Relaxed crystal structures

CsPbI2Br (P4/mmm), relaxed in r2SCAN+rVV10:
{"group": "P4/mmm", "cell": {"a": 6.288, "c": 5.864}, "sites": [["Cs", "1a", 0, 0, 0], ["Pb", "1d", 0.5, 0.5, 0.5], ["I", "2e", 0, 0.5, 0.5], ["Br", "1c", 0.5, 0.5, 0]]}

Cs2SnI4Br2 (Imm2), relaxed in r2SCAN+rVV10:
{"group": "Imm2", "cell": {"a": 11.387, "b": 8.093, "c": 8.012}, "sites": [["Cs", "4c", 0.2501, 0, 0.5], ["Sn", "2a", 0, 0, 0.0042], ["I", "4c", 0.2511, 0, 0.0009], ["I", "4d", 0, 0.25, 0.7509], ["Br", "4d", 0, 0.2309, 0.2375]]}

Cs2SnI3Br3 (Fmm2), relaxed in r2SCAN+rVV10:
{"group": "Fmm2", "cell": {"a": 11.19, "b": 11.19, "c": 11.351}, "sites": [["Cs", "8b", 0.25, 0.25, 0.25], ["Sn", "4a", 0, 0, 0.0023], ["I", "8d", 0.2547, 0, 0], ["I", "4a", 0, 0, 0.7505], ["Br", "8c", 0, 0.2364, 0.0026], ["Br", "4a", 0, 0, 0.2347]]}

Cs2SnI3Br3 (R3m), relaxed in r2SCAN+rVV10:
{"group": "R3m", "cell": {"a": 8.01, "c": 19.284}, "sites": [["Cs", "3a", 0, 0, 0.25], ["Cs", "3a", 0, 0, 0.7479], ["Sn", "3a", 0, 0, -0.0024], ["I", "9b", 0.1677, 0.8323, 0.0837], ["Br", "9b", 0.8446, 0.1554, 0.9189]]}

Cs2SnI3Br3 (Pmn21), relaxed in r2SCAN+rVV10:
{"group": "Pmn2_1", "cell": {"a": 11.148, "b": 7.99, "c": 7.97}, "sites": [["Cs", "4b", 0.2499, 0.7537, 0.002], ["Sn", "2a", 0, 0.2438, -0.0004], ["I", "4b", 0.2555, 0.2439, 0.0019], ["I", "2a", 0, 0.4981, 0.2513], ["Br", "2a", 0, 0.0105, 0.7659], ["Br", "2a", 0, 0.4777, 0.7638], ["Br", "2a", 0, 0.0101, 0.2355]]}

Cs4Sn2I7Br5 (Pm), relaxed in r2SCAN+rVV10:
{"group": "Pm", "cell": {"a": 8.037, "b": 8.058, "c": 11.17, "beta": 90.17}, "sites": [["Cs", "1a", 0.506, 0, 0.25], ["Cs", "1a", 0.5048, 0, 0.7518], ["Cs", "1b", -0.0224, 0.5, 0.2503], ["Cs", "1b", -0.0081, 0.5, 0.7499], ["Sn", "1a", 0.9891, 0, 0.0035], ["Sn", "1b", 0.5078, 0.5, 0.4968], ["I", "1a", -0.0151, 0, 0.2581], ["I", "1a", -0.0093, 0, 0.7479], ["I", "2c", 0.2427, 0.2509, 0.0059], ["Br", "2c", 0.7563, 0.2329, 0.0015], ["I", "1b", 0.5072, 0.5, 0.7535], ["Br", "1b", 0.512, 0.5, 0.2609], ["I", "2c", 0.2548, 0.7486, 0.4956], ["Br", "2c", 0.739, 0.7325, 0.4989]]}
